Trigonal V4Mo from first principles

The starting structure is a guess, made by putting other elements into another crystal's structure, and relaxing or resizing it with learned potentials.

The geometry is from r2SCAN (our DFT code, 500 eV cutoff) under symmetry constraints. Values from PBEsol (our DFT code), the machine-learned potential PET-OMAD-S and the hybrid HSE06 (our DFT code) follow a separate relaxation.

Computing times, on virtual CPUs of a shared Intel Xeon server
Method | k-points | One run
r2SCAN (our DFT code) | 10×10×10 | 55 s on 1 CPU
PBEsol (our DFT code) | 10×10×10 | 46 s on 1 CPU
TM (VASP) | 10×10×10 | not given
r2SCAN+SOC (our DFT code) | 10×10×10 | 1.9 min on 1 CPU
HSE06 (our DFT code) | 8×8×8 | 52 s on 4 CPUs
G0W0@PBEsol (VASP) | 8×8×8 | not given
PET-OMAD-S | n/a | under 1 s on 1 CPU
One run is the wall time to compute the 5-atom cell from scratch, at fixed geometry with those k-points, plus any analysis of its bands, orbitals and charges, which differs between methods. G0W0@PBEsol (VASP) takes its exchange and screening from every second k-point along each axis.

HSE06 tends to make a metal's bands too wide and its moments too large, so a GGA is often nearer to measurement. The density of states is a broadened average over interpolated bands, and can be 20% or more from the value at the Fermi level itself.

data_V4Mo
_symmetry_space_group_name_H-M 'R-3m'
_symmetry_Int_Tables_number 166
_cell_length_a 4.256
_cell_length_b 4.256
_cell_length_c 13.091
_cell_angle_alpha 90
_cell_angle_beta 90
_cell_angle_gamma 120
loop_
_atom_site_label
_atom_site_fract_x
_atom_site_fract_y
_atom_site_fract_z
V1 0 0 0.1956
V2 0 0 0.4006
Mo1 0 0 0

Property | r2SCAN | PBEsol | PET-OMAD-S | HSE06
Formation energy (eV/atom) | −0.067 | −0.065 | −0.074 | −0.068
Volume per atom (Å³) | 13.69 | 13.38 | 13.39 | 13.45
Bulk modulus (GPa) | n/a | 213 | 181 | n/a
Density of states at E_F (states/eV per atom) | 1.38 | 1.37 | n/a | 1.00
Highest phonon at Γ (cm⁻¹) | 265 | 267 | 255 | n/a

It has no band gap in r2SCAN, and the states at the Fermi level are mainly V d. It has none in HSE06 either.

At 0 K, r2SCAN finds no imaginary vibration at the zone centre, though HSE06 finds it unstable against strain.